Relaxed point defects in SiC (P63mc)

Each is one defect in a periodic cell, named by the atoms that it adds and removes. Nearby atoms may have rearranged, and its site needn't be the most stable one. Unless it was free, the lattice is the bulk crystal's, which may come from another functional.

Sb in place of one C atom (C53SbSi54, charge +1), loosely relaxed in r2SCAN:
108
Lattice="9.2355 0 0 4.6177 7.9982 0 0 0 15.1058" pbc="T T T"
Si 4.614 2.66 0.007
Si 3.075 5.326 0.007
Si 6.153 5.326 0.007
Si 9.232 5.327 0.01
Si 7.693 7.992 0.009
Si 10.771 7.993 0.008
Si 1.577 2.685 0.067
Si 7.65 2.687 0.065
Si 4.615 7.942 0.065
C 6.143 1.768 0.649
C 9.234 1.774 0.616
C 4.616 4.44 0.628
C 6.168 7.098 0.65
C 9.235 7.107 0.625
C 12.301 7.097 0.65
C 3.09 1.767 0.65
C 7.694 4.455 0.65
C 10.774 4.455 0.651
Si 3.088 1.776 2.526
Si 6.154 1.776 2.526
Si 9.238 1.778 2.522
Si 4.62 4.443 2.516
Si 7.698 4.45 2.527
Si 10.779 4.45 2.527
Si 6.165 7.106 2.526
Si 9.239 7.11 2.514
Si 12.313 7.106 2.526
C 1.545 0.891 3.135
C 4.623 0.89 3.136
C 7.701 0.891 3.135
C 3.085 3.558 3.14
C 6.161 3.558 3.139
C 9.241 3.557 3.136
C 4.623 6.222 3.139
C 7.703 6.224 3.136
C 10.779 6.224 3.136
Si 1.548 0.894 5.018
Si 4.627 0.895 5.004
Si 7.706 0.894 5.017
Si 3.09 3.561 5.022
Si 6.163 3.561 5.021
Si 9.244 3.559 5.018
Si 4.627 6.223 5.021
Si 7.705 6.226 5.004
Si 10.785 6.226 5.005
C 0.012 0.006 5.638
C 3.102 0.002 5.611
C 6.159 0.002 5.611
C 1.553 2.675 5.639
C 4.63 2.672 5.645
C 7.706 2.675 5.638
C 3.089 5.341 5.646
C 6.171 5.341 5.645
C 9.248 5.353 5.611
Si 1.558 2.677 7.52
Si 4.625 2.669 7.532
Si 7.691 2.678 7.518
Si 3.085 5.337 7.533
Si 6.166 5.337 7.532
Si 9.244 5.366 7.474
Si 4.626 7.987 7.518
Si 7.73 7.988 7.475
Si 10.759 7.989 7.474
C 1.585 0.864 8.09
C 7.664 0.868 8.087
C 9.238 3.605 8.09
C 4.624 0.886 8.158
C 3.084 3.556 8.172
C 6.161 3.557 8.171
C 4.624 6.221 8.171
C 7.706 6.225 8.159
C 10.776 6.226 8.159
Si 1.843 0.704 9.917
Si 7.398 0.713 9.913
Si 9.231 3.908 9.918
Si 4.619 0.893 10.058
Si 3.086 3.558 10.055
Si 6.148 3.559 10.053
Si 4.619 6.207 10.053
Si 7.696 6.218 10.057
Si 10.78 6.218 10.058
C 3.137 1.773 10.693
C 6.095 1.781 10.691
C 4.615 4.439 10.696
C 7.659 4.488 10.694
C 10.802 4.492 10.694
C 12.289 7.049 10.691
C 6.179 7.05 10.694
C 9.234 7.106 10.687
Sb 9.24 1.779 10.767
Si 3.08 1.765 12.599
Si 6.143 1.768 12.598
Si 4.611 4.436 12.588
Si 7.691 4.447 12.599
Si 10.768 4.446 12.599
Si 6.16 7.097 12.599
Si 9.231 7.103 12.586
Si 12.301 7.096 12.598
Si 9.229 1.77 13.076
C 4.608 2.657 13.213
C 6.148 5.322 13.214
C 9.227 5.324 13.214
C 12.305 5.322 13.213
C 7.688 7.988 13.214
C 10.767 7.99 13.212
C 1.581 2.686 13.302
C 7.636 2.688 13.301
C 4.61 7.927 13.301

Sb in place of one C atom (C53SbSi54, charge -1), loosely relaxed in r2SCAN:
108
Lattice="9.2355 0 0 4.6177 7.9982 0 0 0 15.1058" pbc="T T T"
Si 4.612 2.656 0.007
Si 6.15 5.323 0.01
Si 9.228 5.322 0.006
Si 12.307 5.324 0.007
Si 7.688 7.988 0.007
Si 10.769 7.99 0.007
Si 1.563 2.674 0.064
Si 7.66 2.676 0.061
Si 4.612 7.953 0.06
C 4.614 4.437 0.639
C 9.232 7.103 0.635
C 3.086 1.765 0.658
C 6.144 1.766 0.657
C 9.232 1.771 0.651
C 7.692 4.449 0.662
C 10.772 4.449 0.659
C 6.163 7.097 0.662
C 12.301 7.097 0.657
Si 3.086 1.776 2.533
Si 6.156 1.776 2.532
Si 9.24 1.779 2.54
Si 4.621 4.444 2.523
Si 7.7 4.45 2.537
Si 10.778 4.45 2.533
Si 6.165 7.108 2.536
Si 9.238 7.11 2.521
Si 12.313 7.108 2.532
C 4.624 0.892 3.142
C 7.702 0.892 3.147
C 3.086 3.56 3.146
C 6.162 3.559 3.147
C 4.624 6.223 3.147
C 7.704 6.226 3.149
C 10.781 6.225 3.144
C 1.548 0.892 3.151
C 9.243 3.56 3.152
Si 1.556 0.898 5.039
Si 4.628 0.898 5.019
Si 7.706 0.898 5.034
Si 3.093 3.566 5.034
Si 6.165 3.565 5.035
Si 9.249 3.569 5.041
Si 4.629 6.227 5.035
Si 7.713 6.233 5.028
Si 10.785 6.229 5.021
C 0.015 0.009 5.645
C 3.108 0.009 5.627
C 6.161 0.007 5.615
C 1.561 2.682 5.646
C 7.707 2.681 5.645
C 6.173 5.345 5.649
C 9.254 5.359 5.63
C 4.633 2.678 5.652
C 3.093 5.345 5.652
Si 0.01 0.001 7.536
Si 1.55 2.674 7.543
Si 7.701 2.678 7.536
Si 6.17 5.343 7.546
Si 9.239 5.362 7.524
Si 7.723 7.988 7.517
Si 10.764 7.994 7.491
Si 4.631 2.672 7.553
Si 3.089 5.345 7.551
C 1.576 0.874 8.084
C 7.662 0.87 8.094
C 9.241 3.59 8.08
C 7.694 6.221 8.136
C 4.631 0.892 8.159
C 3.087 3.56 8.179
C 6.164 3.559 8.183
C 4.624 6.227 8.184
C 10.786 6.233 8.155
Si 1.918 0.648 9.901
Si 7.39 0.705 9.929
Si 9.223 4.022 9.894
Si 7.732 6.233 10.039
Si 4.595 0.878 10.068
Si 3.081 3.553 10.073
Si 6.143 3.553 10.076
Si 4.612 6.204 10.078
Si 10.748 6.201 10.063
C 3.131 1.785 10.715
C 6.089 1.776 10.694
Sb 9.281 1.814 10.663
C 4.609 4.431 10.696
C 7.631 4.489 10.713
C 10.818 4.478 10.716
C 6.17 7.023 10.71
C 12.282 7.04 10.693
C 9.25 7.12 10.719
Si 3.076 1.765 12.595
Si 6.144 1.764 12.586
Si 4.61 4.432 12.58
Si 7.674 4.435 12.593
Si 10.771 4.437 12.595
Si 6.144 7.084 12.591
Si 9.232 7.102 12.584
Si 12.302 7.093 12.584
Si 9.222 1.762 12.99
C 4.607 2.65 13.225
C 6.143 5.316 13.234
C 9.22 5.314 13.22
C 12.302 5.319 13.226
C 7.679 7.981 13.221
C 10.766 7.985 13.223
C 1.566 2.673 13.309
C 7.641 2.676 13.304
C 4.605 7.932 13.302

Sb in place of one C atom (C53SbSi54, atomic moments summing to 0.3 μB), loosely relaxed in r2SCAN:
108
Lattice="9.2355 0 0 4.6177 7.9982 0 0 0 15.1058" pbc="T T T"
Si 4.612 2.658 0
Si 3.073 5.324 0
Si 6.151 5.323 0.002
Si 9.229 5.324 0.001
Si 7.69 7.989 0.001
Si 10.77 7.99 0.001
Si 1.568 2.678 0.058
Si 7.655 2.679 0.055
Si 4.613 7.948 0.054
C 3.087 1.766 0.646
C 6.143 1.766 0.646
C 9.232 1.771 0.628
C 4.614 4.437 0.627
C 7.693 4.45 0.648
C 10.772 4.451 0.647
C 6.165 7.096 0.648
C 9.233 7.104 0.623
C 12.301 7.097 0.646
Si 3.086 1.775 2.522
Si 6.155 1.775 2.522
Si 9.238 1.777 2.524
Si 4.62 4.443 2.513
Si 7.698 4.448 2.524
Si 10.778 4.448 2.522
Si 6.164 7.106 2.524
Si 9.238 7.109 2.51
Si 12.312 7.106 2.522
C 1.546 0.891 3.136
C 4.623 0.89 3.132
C 7.701 0.89 3.135
C 3.085 3.558 3.136
C 6.161 3.558 3.136
C 9.241 3.558 3.137
C 4.623 6.221 3.136
C 7.703 6.223 3.135
C 10.78 6.223 3.132
Si 1.552 0.895 5.021
Si 4.627 0.895 5.004
Si 7.705 0.894 5.019
Si 3.09 3.562 5.021
Si 6.164 3.562 5.021
Si 9.246 3.563 5.022
Si 4.627 6.224 5.021
Si 7.709 6.228 5.008
Si 10.783 6.227 5.005
C 0.013 0.006 5.635
C 3.104 0.004 5.611
C 6.159 0.003 5.607
C 1.556 2.677 5.636
C 4.63 2.673 5.642
C 7.706 2.676 5.635
C 3.09 5.342 5.641
C 6.172 5.342 5.64
C 9.25 5.355 5.614
Si 1.552 2.674 7.525
Si 4.627 2.669 7.536
Si 7.695 2.676 7.521
Si 3.086 5.339 7.535
Si 6.167 5.338 7.532
Si 9.241 5.362 7.492
Si 4.626 7.992 7.52
Si 7.725 7.987 7.487
Si 10.76 7.99 7.476
C 1.579 0.867 8.079
C 7.661 0.867 8.084
C 9.238 3.596 8.076
C 7.699 6.222 8.14
C 4.626 0.887 8.152
C 3.084 3.557 8.169
C 6.161 3.557 8.171
C 4.623 6.222 8.171
C 10.78 6.228 8.15
Si 1.883 0.672 9.902
Si 7.395 0.709 9.915
Si 9.226 3.975 9.896
Si 7.715 6.224 10.041
Si 4.607 0.885 10.057
Si 3.083 3.553 10.057
Si 6.145 3.554 10.059
Si 4.615 6.204 10.059
Si 10.763 6.207 10.054
C 3.134 1.778 10.698
C 6.092 1.776 10.686
Sb 9.266 1.802 10.693
C 4.611 4.433 10.689
C 7.642 4.487 10.699
C 10.812 4.484 10.7
C 6.173 7.033 10.696
C 12.285 7.043 10.685
C 9.242 7.113 10.697
Si 3.078 1.764 12.59
Si 6.144 1.765 12.585
Si 4.61 4.433 12.578
Si 7.681 4.44 12.589
Si 10.77 4.44 12.59
Si 6.152 7.089 12.588
Si 9.231 7.101 12.578
Si 12.301 7.094 12.584
Si 9.225 1.765 13.017
C 4.608 2.652 13.212
C 6.145 5.318 13.217
C 9.223 5.318 13.21
C 12.303 5.32 13.213
C 7.683 7.984 13.21
C 10.767 7.986 13.21
C 1.573 2.678 13.297
C 7.639 2.68 13.294
C 4.607 7.929 13.293

Sb in place of one C atom (C53SbSi54, charge +1), relaxed in HSE06:
108
Lattice="9.2355 0 0 4.6177 7.9982 0 0 0 15.1058" pbc="T T T"
Si 4.614 2.661 0.006
Si 3.075 5.326 0.006
Si 6.153 5.326 0.006
Si 9.232 5.328 0.009
Si 7.694 7.992 0.009
Si 10.771 7.993 0.008
Si 1.578 2.685 0.068
Si 7.649 2.687 0.067
Si 4.615 7.942 0.067
C 6.142 1.768 0.65
C 9.235 1.774 0.613
C 4.616 4.44 0.628
C 9.235 7.107 0.626
C 12.301 7.097 0.65
C 3.091 1.767 0.65
C 7.694 4.456 0.65
C 10.774 4.456 0.65
C 6.169 7.097 0.65
Si 3.087 1.775 2.527
Si 6.154 1.775 2.527
Si 9.238 1.777 2.517
Si 4.62 4.443 2.517
Si 7.698 4.449 2.527
Si 10.778 4.45 2.527
Si 6.164 7.105 2.527
Si 9.238 7.11 2.514
Si 12.312 7.106 2.527
C 1.543 0.891 3.135
C 4.623 0.89 3.135
C 7.702 0.891 3.135
C 3.085 3.557 3.14
C 6.161 3.558 3.14
C 9.241 3.556 3.135
C 4.623 6.222 3.14
C 7.703 6.224 3.135
C 10.779 6.224 3.135
Si 1.548 0.894 5.018
Si 4.627 0.895 5.004
Si 7.705 0.894 5.017
Si 3.089 3.561 5.022
Si 6.163 3.562 5.022
Si 9.245 3.561 5.018
Si 4.627 6.223 5.022
Si 7.705 6.226 5.003
Si 10.784 6.226 5.003
C 0.012 0.007 5.639
C 3.101 0.002 5.61
C 6.159 0.002 5.61
C 1.552 2.675 5.64
C 4.629 2.672 5.646
C 7.707 2.675 5.639
C 3.088 5.341 5.646
C 6.171 5.342 5.646
C 9.247 5.353 5.611
Si 1.557 2.676 7.522
Si 4.624 2.668 7.533
Si 7.691 2.678 7.52
Si 3.084 5.336 7.533
Si 6.166 5.337 7.532
Si 9.243 5.367 7.474
Si 4.625 7.987 7.519
Si 7.73 7.988 7.473
Si 10.757 7.988 7.473
C 1.584 0.863 8.087
C 7.663 0.868 8.086
C 9.238 3.606 8.088
C 4.623 0.885 8.161
C 3.083 3.556 8.172
C 6.16 3.557 8.171
C 4.622 6.22 8.171
C 7.705 6.226 8.161
C 10.775 6.226 8.161
Si 1.842 0.706 9.915
Si 7.4 0.714 9.913
Si 9.231 3.908 9.915
Si 4.62 0.894 10.06
Si 3.085 3.556 10.055
Si 6.15 3.559 10.053
Si 4.62 6.208 10.053
Si 7.695 6.219 10.059
Si 10.782 6.217 10.06
C 3.135 1.773 10.694
C 6.098 1.781 10.692
C 4.615 4.438 10.696
C 7.661 4.486 10.695
C 10.801 4.49 10.695
C 6.178 7.053 10.694
C 9.235 7.106 10.687
C 12.291 7.052 10.692
Sb 9.24 1.78 10.759
Si 3.08 1.764 12.599
Si 6.145 1.767 12.599
Si 4.612 4.436 12.589
Si 7.693 4.446 12.599
Si 10.767 4.445 12.599
Si 6.16 7.099 12.599
Si 9.231 7.103 12.586
Si 12.302 7.098 12.599
Si 9.229 1.77 13.071
C 4.609 2.655 13.212
C 6.149 5.322 13.213
C 9.227 5.324 13.214
C 12.305 5.322 13.212
C 7.689 7.988 13.213
C 10.767 7.989 13.212
C 1.581 2.685 13.301
C 7.637 2.687 13.301
C 4.611 7.928 13.301

Sb in place of one C atom (C53SbSi54, atomic moments summing to 0.2 μB), loosely relaxed in HSE06:
108
Lattice="9.2355 0 0 4.6177 7.9982 0 0 0 15.1058" pbc="T T T"
Si 4.612 2.657 -0.002
Si 6.151 5.324 -0.001
Si 9.23 5.324 -0.001
Si 7.691 7.989 0
Si 10.77 7.99 -0.001
Si 1.57 2.679 0.059
Si 7.655 2.68 0.058
Si 4.614 7.947 0.057
C 3.089 1.765 0.647
C 6.142 1.765 0.646
C 9.233 1.772 0.625
C 4.615 4.438 0.625
C 7.693 4.452 0.648
C 10.773 4.452 0.648
C 6.166 7.096 0.648
C 9.233 7.104 0.622
C 12.3 7.096 0.646
Si 3.086 1.774 2.523
Si 6.154 1.774 2.522
Si 9.238 1.777 2.521
Si 4.619 4.442 2.512
Si 7.698 4.448 2.524
Si 10.777 4.448 2.523
Si 6.164 7.106 2.524
Si 9.238 7.109 2.51
Si 12.312 7.105 2.522
C 1.544 0.891 3.137
C 4.623 0.889 3.132
C 7.701 0.891 3.135
C 3.085 3.557 3.137
C 6.161 3.557 3.136
C 9.241 3.556 3.137
C 4.623 6.221 3.136
C 7.702 6.223 3.134
C 10.779 6.223 3.132
Si 1.551 0.896 5.022
Si 4.628 0.896 5.004
Si 7.705 0.895 5.02
Si 3.091 3.563 5.023
Si 6.164 3.563 5.022
Si 9.246 3.564 5.023
Si 4.627 6.224 5.022
Si 7.707 6.228 5.007
Si 10.785 6.227 5.005
C 0.013 0.007 5.635
C 3.104 0.005 5.609
C 6.159 0.004 5.607
C 1.556 2.678 5.638
C 4.631 2.674 5.643
C 7.706 2.677 5.635
C 3.09 5.343 5.643
C 6.172 5.343 5.641
C 9.25 5.356 5.61
Si 1.553 2.674 7.528
Si 4.627 2.669 7.537
Si 7.695 2.676 7.522
Si 3.086 5.339 7.536
Si 6.167 5.339 7.532
Si 9.24 5.364 7.486
Si 4.626 7.991 7.521
Si 7.727 7.985 7.483
Si 10.758 7.988 7.477
C 1.582 0.866 8.08
C 7.661 0.867 8.081
C 9.238 3.599 8.077
C 7.7 6.222 8.146
C 4.624 0.886 8.155
C 3.085 3.557 8.168
C 6.162 3.558 8.17
C 4.623 6.222 8.17
C 10.778 6.225 8.153
Si 1.87 0.682 9.905
Si 7.388 0.704 9.91
Si 9.228 3.957 9.899
Si 7.709 6.222 10.046
Si 4.615 0.885 10.059
Si 3.082 3.552 10.055
Si 6.146 3.554 10.057
Si 4.615 6.205 10.057
Si 10.771 6.214 10.055
C 3.134 1.774 10.696
C 6.098 1.778 10.688
Sb 9.253 1.795 10.702
C 4.611 4.433 10.687
C 7.647 4.484 10.696
C 10.81 4.486 10.697
C 6.172 7.041 10.694
C 12.292 7.049 10.688
C 9.24 7.109 10.693
Si 3.077 1.762 12.589
Si 6.145 1.764 12.585
Si 4.611 4.433 12.575
Si 7.683 4.438 12.588
Si 10.768 4.44 12.589
Si 6.152 7.091 12.587
Si 9.231 7.101 12.577
Si 12.303 7.096 12.584
Si 9.226 1.765 13.021
C 4.607 2.652 13.21
C 6.146 5.319 13.214
C 9.223 5.318 13.208
C 12.303 5.319 13.21
C 7.684 7.982 13.209
C 10.766 7.985 13.209
C 1.574 2.679 13.297
C 7.64 2.68 13.296
C 4.608 7.93 13.294
Si 12.308 5.324 15.104

Sb in place of one C atom (C53SbSi54, charge -1), loosely relaxed in HSE06:
108
Lattice="9.2355 0 0 4.6177 7.9982 0 0 0 15.1058" pbc="T T T"
Si 4.612 2.656 0.004
Si 6.151 5.324 0.007
Si 9.228 5.323 0.004
Si 12.307 5.324 0.004
Si 7.689 7.988 0.005
Si 10.769 7.989 0.005
Si 1.565 2.676 0.065
Si 7.659 2.677 0.063
Si 4.613 7.952 0.061
C 9.233 1.772 0.646
C 4.614 4.437 0.637
C 9.232 7.103 0.634
C 3.087 1.765 0.659
C 6.142 1.765 0.657
C 7.692 4.451 0.661
C 10.772 4.451 0.659
C 6.165 7.096 0.661
C 12.3 7.097 0.657
Si 3.086 1.775 2.534
Si 6.155 1.776 2.532
Si 9.239 1.778 2.536
Si 4.62 4.444 2.522
Si 7.7 4.449 2.537
Si 10.777 4.449 2.534
Si 6.165 7.108 2.536
Si 9.238 7.11 2.52
Si 12.313 7.107 2.533
C 4.624 0.891 3.143
C 7.702 0.892 3.149
C 3.086 3.559 3.148
C 6.161 3.559 3.147
C 4.623 6.223 3.148
C 7.703 6.225 3.147
C 10.78 6.225 3.144
C 1.546 0.893 3.152
C 9.242 3.559 3.153
Si 1.556 0.899 5.041
Si 4.629 0.899 5.02
Si 7.706 0.898 5.036
Si 3.093 3.567 5.037
Si 6.166 3.566 5.036
Si 9.249 3.57 5.043
Si 4.629 6.228 5.036
Si 7.712 6.233 5.026
Si 10.785 6.231 5.021
C 0.015 0.01 5.646
C 3.108 0.01 5.623
C 6.161 0.008 5.618
C 7.707 2.681 5.646
C 6.174 5.346 5.649
C 9.254 5.361 5.626
C 1.561 2.683 5.65
C 4.633 2.678 5.654
C 3.092 5.347 5.653
Si 0.01 0 7.539
Si 1.551 2.675 7.548
Si 7.7 2.678 7.539
Si 6.169 5.343 7.546
Si 9.238 5.364 7.518
Si 7.724 7.986 7.51
Si 10.761 7.992 7.495
Si 4.631 2.672 7.555
Si 3.088 5.345 7.553
C 1.579 0.872 8.087
C 7.661 0.87 8.093
C 9.24 3.593 8.082
C 7.695 6.223 8.144
C 4.627 0.891 8.163
C 3.088 3.561 8.177
C 6.164 3.561 8.182
C 4.625 6.226 8.182
C 10.783 6.23 8.158
Si 1.901 0.659 9.908
Si 7.386 0.702 9.926
Si 9.224 4.009 9.897
Si 7.727 6.227 10.046
Si 4.606 0.88 10.071
Si 3.08 3.55 10.07
Si 6.144 3.551 10.073
Si 4.612 6.204 10.075
Si 10.756 6.208 10.065
C 3.132 1.78 10.712
C 6.098 1.778 10.696
Sb 9.268 1.811 10.672
C 4.609 4.43 10.693
C 7.634 4.483 10.712
C 10.817 4.48 10.714
C 6.168 7.029 10.707
C 12.29 7.045 10.695
C 9.248 7.117 10.715
Si 3.075 1.763 12.593
Si 6.146 1.763 12.586
Si 4.61 4.432 12.577
Si 7.675 4.433 12.592
Si 10.77 4.436 12.593
Si 6.144 7.086 12.589
Si 9.232 7.102 12.583
Si 12.304 7.094 12.584
Si 9.223 1.761 12.993
C 4.607 2.649 13.222
C 6.144 5.316 13.229
C 9.219 5.314 13.218
C 12.302 5.318 13.223
C 7.679 7.98 13.219
C 10.767 7.984 13.221
C 1.568 2.674 13.308
C 7.641 2.675 13.305
C 4.607 7.931 13.303
